Relaxed surfaces of Mg2AsBrI6 (C2/m)

Miller indices refer to the conventional cell with roughly a = 7.2 Å, b = 29.1 Å, c = 7.6 Å, beta = 90.3°. A slab's termination, or an adsorbate's site, needn't be the most stable one. Unless it was free, the lattice is the bulk crystal's, which may come from another functional.

A (001) slab (4 As, 4 Br, 24 I and 8 Mg atoms), relaxed in r2SCAN:
40
Lattice="7.1934 0 0 -3.5967 14.4807 0 0 0 24.801" pbc="T T F"
I 1.23 6.222 7.148
I 4.827 8.259 7.148
I 1.14 2.091 7.204
I 4.803 4.032 7.204
I 1.207 10.448 7.204
I -2.457 12.39 7.204
Br 4.484 0 7.255
As -0.022 3.9 8.845
Mg 3.582 6.226 8.835
Mg -0.015 8.255 8.835
As 3.575 10.581 8.845
Mg 3.569 1.779 8.869
Mg -0.027 12.702 8.869
Br 2.654 0 10.492
I 6.022 2.095 10.499
I 2.365 4.046 10.486
I -1.259 6.223 10.527
I 2.338 8.258 10.527
I -1.232 10.435 10.486
I 2.425 12.385 10.499
Br 4.564 0 14.309
I 1.196 2.095 14.302
I 4.853 4.046 14.315
I 1.284 6.223 14.274
I 4.88 8.258 14.274
I 1.256 10.435 14.315
I -2.401 12.385 14.302
Mg 3.649 1.779 15.932
Mg 0.052 12.702 15.932
As 0.046 3.9 15.956
Mg 3.636 6.226 15.966
Mg 0.039 8.255 15.966
As 3.643 10.581 15.956
Br 2.734 0 17.546
I 6.078 2.091 17.597
I 2.414 4.032 17.597
I -1.182 10.448 17.597
I 2.481 12.39 17.597
I -1.206 6.222 17.653
I 2.391 8.259 17.653

A (20-3) slab (12 As, 12 Br, 72 I and 24 Mg atoms), relaxed in r2SCAN:
120
Lattice="19.4199 0 0 2.1753 19.2977 0 0 0 28.3812" pbc="T T F"
I 14.893 1.396 7.005
I 18.54 4.655 7.005
Br 8.471 12.253 7.114
I 2.031 7.45 7.225
I 13.964 18.114 7.225
I 4.704 10.56 7.634
I 10.575 15.807 7.634
As 13.822 0.042 8.903
As 20.005 5.567 8.903
I 2.442 3.656 9.017
Mg 7.06 11.189 8.977
Mg 9.686 13.536 8.977
I 17.688 17.281 9.017
I 5.7 6.255 9.106
I 14.741 14.334 9.106
Mg 3.869 8.374 9.175
I 8.749 8.91 9.22
I 11.761 11.602 9.22
Mg 12.841 16.392 9.175
Br 18.827 0.664 9.415
Br 7.798 13.006 10.614
I 2.816 0.094 11.13
I 15.151 1.425 11.081
I 5.962 2.748 11.09
I 18.482 4.401 11.081
I 18.197 13.681 11.09
I 21.187 16.51 11.13
Mg 4.137 5.006 11.239
I 9.224 5.41 11.211
I 15.186 10.737 11.211
Mg 16.158 15.747 11.239
Mg 0.535 1.998 11.308
I 2.306 7.215 11.277
As 7.411 7.727 11.297
As 13.087 12.799 11.297
I 14.167 17.814 11.277
Mg 19.55 18.99 11.308
Br 12.419 7.835 11.386
I 5.497 9.792 11.398
I 11.249 14.932 11.398
I 9.479 1.725 13.1
I 18.819 10.071 13.1
I 2.417 13.004 13.08
I 8.402 18.353 13.08
Br 18.661 0.85 13.174
As 4.243 1.173 13.157
I 2.479 3.465 13.186
Mg 7.629 3.938 13.211
I 12.693 4.342 13.231
Mg 10.998 6.763 13.239
I 15.859 7.171 13.231
Mg 13.643 9.127 13.239
Mg 16.827 12.158 13.211
As 19.954 15.213 13.157
I 17.874 17.222 13.186
I 8.849 8.828 13.282
I 11.832 11.493 13.282
Br 5.516 15.559 13.286
I 5.755 6.157 13.352
I 14.832 14.269 13.352
I 2.928 9.32 15.029
I 12.006 17.432 15.029
Br 12.245 8.03 15.095
I 5.929 12.096 15.099
Mg 4.118 14.462 15.142
I 8.912 14.761 15.099
Mg 6.763 16.826 15.142
Mg 7.957 0.353 15.171
I 13.106 0.826 15.195
As 11.342 3.118 15.224
Br 16.345 3.442 15.207
I 19.306 6.367 15.195
As 17.226 8.376 15.224
Mg 20.353 11.431 15.171
I 1.901 16.418 15.15
I 5.068 19.247 15.15
I 6.106 2.566 15.281
I 9.359 5.236 15.301
I 15.344 10.584 15.301
I 18.361 13.517 15.281
I 6.512 8.657 16.983
I 12.263 13.797 16.983
Br 5.342 15.754 16.995
Mg 15.05 2.293 17.073
Mg 17.631 4.599 17.073
I 3.593 5.775 17.104
Mg 1.603 7.842 17.143
As 4.674 10.79 17.085
As 10.35 15.862 17.085
I 15.454 16.374 17.104
Mg 13.623 18.583 17.143
I 2.575 12.851 17.17
I 8.536 18.179 17.17
I 9.623 1.543 17.291
I 0.434 2.866 17.3
I 12.769 4.198 17.251
I 15.994 7.079 17.251
I 18.984 9.908 17.291
I 18.699 19.188 17.3
Br 9.963 10.583 17.767
Br 16.179 3.627 18.966
Mg 4.92 7.197 19.207
I 5.999 11.987 19.161
I 9.011 14.679 19.161
Mg 13.892 15.215 19.207
I 3.019 9.255 19.275
I 12.06 17.334 19.275
I 13.143 0.635 19.364
I 19.492 6.308 19.364
Mg 8.075 10.053 19.404
Mg 10.701 12.4 19.404
As 1.763 4.249 19.478
As 17.175 18.021 19.478
I 7.186 7.782 20.748
I 13.057 13.029 20.748
I 3.796 5.474 21.156
I 15.73 16.138 21.156
Br 9.29 11.336 21.267
I 0.693 2.895 21.376
I 18.641 18.933 21.376

A (021) slab (4 As, 4 Br, 24 I and 8 Mg atoms), relaxed in r2SCAN with the first 19 atoms held:
40
Lattice="7.1934 0 0 3.6211 16.1301 0 0 0 29.1059" pbc="T T F"
I 4.864 9.803 11.637
Br 2.678 0.713 11.866
As 3.621 12.635 12.128
I 8.461 7.97 12.537
I 9.659 14.982 12.812
Mg 7.218 10.541 13.155
I 4.84 6.033 13.539
I 5.999 13.228 13.665
Mg 3.621 8.719 14.049
I 1.18 4.279 14.392
I 9.572 11.29 14.667
As 7.218 6.626 15.076
Br 4.54 2.417 15.338
I 5.975 9.457 15.567
Mg 3.621 4.726 16.008
I 1.18 0.529 16.231
I 2.403 7.479 16.486
I 8.461 14.912 17.097
I 6.062 5.731 17.352
I 4.857 2.847 7.238
I 1.134 1.145 8
As 7.189 3.337 8.803
Br 8.111 15.456 8.982
Mg 3.594 1.686 9.625
I 4.781 13.519 9.849
I 2.375 4.278 10.146
I 8.44 11.789 10.717
I 6.084 2.591 11.033
Mg 7.212 14.544 11.197
Mg 3.641 1.497 17.58
I 5.016 12.935 17.869
Br 2.724 3.812 18.241
As 3.644 15.828 18.472
I 6.093 2.016 19.156
I 8.678 11.004 19.199
Mg 7.212 13.451 19.667
I 2.387 0.191 20.037
Mg 3.614 12.363 20.198
I 9.418 14.559 21.162
I 5.752 12.27 21.86
